Relaxed structures from a DFT study of NH3 adsorbed on Al-terminated Al3Ti(110)

They can include metastable forms and reference structures, such as a clean host or a free molecule. Learned potentials proposed many of the starting structures, and made any amorphous part.

A slab (Al66H3NTi18), relaxed in rev-vdW-DF2 with the first 48 atoms held:
88
Lattice="10.842 0 0 -2.7105 12.9145 0 0 0 25" pbc="T T F"
Al 1.355 2.152 6
Al 4.066 2.152 6
Al 6.776 2.152 6
Al 9.487 2.152 6
Al -1.355 6.457 6
Al 1.355 6.457 6
Al 4.066 6.457 6
Al 6.776 6.457 6
Al -1.355 10.762 6
Al 1.355 10.762 6
Al 4.066 10.762 6
Al 6.776 10.762 6
Al 0 0 7.355
Ti 2.711 0 7.355
Al 5.421 0 7.355
Ti 8.132 0 7.355
Ti 0 4.305 7.355
Al 2.71 4.305 7.355
Ti 5.421 4.305 7.355
Al 8.132 4.305 7.355
Al 0 8.61 7.355
Ti 2.711 8.61 7.355
Al 5.421 8.61 7.355
Ti 8.131 8.61 7.355
Al 1.355 2.152 8.71
Al 4.066 2.152 8.71
Al 6.776 2.152 8.71
Al 9.487 2.152 8.71
Al -1.355 6.457 8.71
Al 1.355 6.457 8.71
Al 4.066 6.457 8.71
Al 6.776 6.457 8.71
Al -1.355 10.762 8.71
Al 1.355 10.762 8.71
Al 4.066 10.762 8.71
Al 6.776 10.762 8.71
Ti 0 0 10.066
Al 2.711 0 10.066
Ti 5.421 0 10.066
Al 8.132 0 10.066
Al 0 4.305 10.066
Ti 2.71 4.305 10.066
Al 5.421 4.305 10.066
Ti 8.132 4.305 10.066
Ti 0 8.61 10.066
Al 2.711 8.61 10.066
Ti 5.421 8.61 10.066
Al 8.131 8.61 10.066
Al 1.353 2.15 11.407
Al 4.066 2.152 11.409
Al 6.776 2.155 11.411
Al 9.485 2.153 11.407
Al -1.352 6.459 11.386
Al 1.355 6.457 11.402
Al 4.062 6.456 11.385
Al 6.776 6.457 11.421
Al -1.355 10.762 11.409
Al 1.358 10.765 11.407
Al 4.068 10.762 11.408
Al 6.777 10.759 11.411
Ti 2.71 0 12.786
Ti 8.131 0 12.784
Ti -0.002 4.304 12.776
Ti 5.412 4.312 12.78
Ti 2.712 8.611 12.777
Ti 8.14 8.604 12.781
Al 2.702 4.29 12.946
Al 0.008 8.625 12.947
Al 5.421 0.005 12.962
Al 8.122 4.332 12.984
Al 5.431 8.583 12.984
Al 8.131 12.911 12.962
Al 4.039 6.439 14.008
Al -1.328 6.475 14.01
Al 1.355 6.457 14.049
Al 1.352 2.152 14.061
Al 4.066 2.158 14.062
Al 6.772 2.16 14.062
Al 9.483 2.151 14.058
Al -1.356 10.758 14.061
Al 1.358 10.764 14.062
Al 4.069 10.766 14.058
Al 6.78 10.755 14.062
Al 6.78 6.458 14.178
N 6.733 6.423 16.275
H 6.379 5.515 16.599
H 6.097 7.148 16.631
H 7.656 6.582 16.696
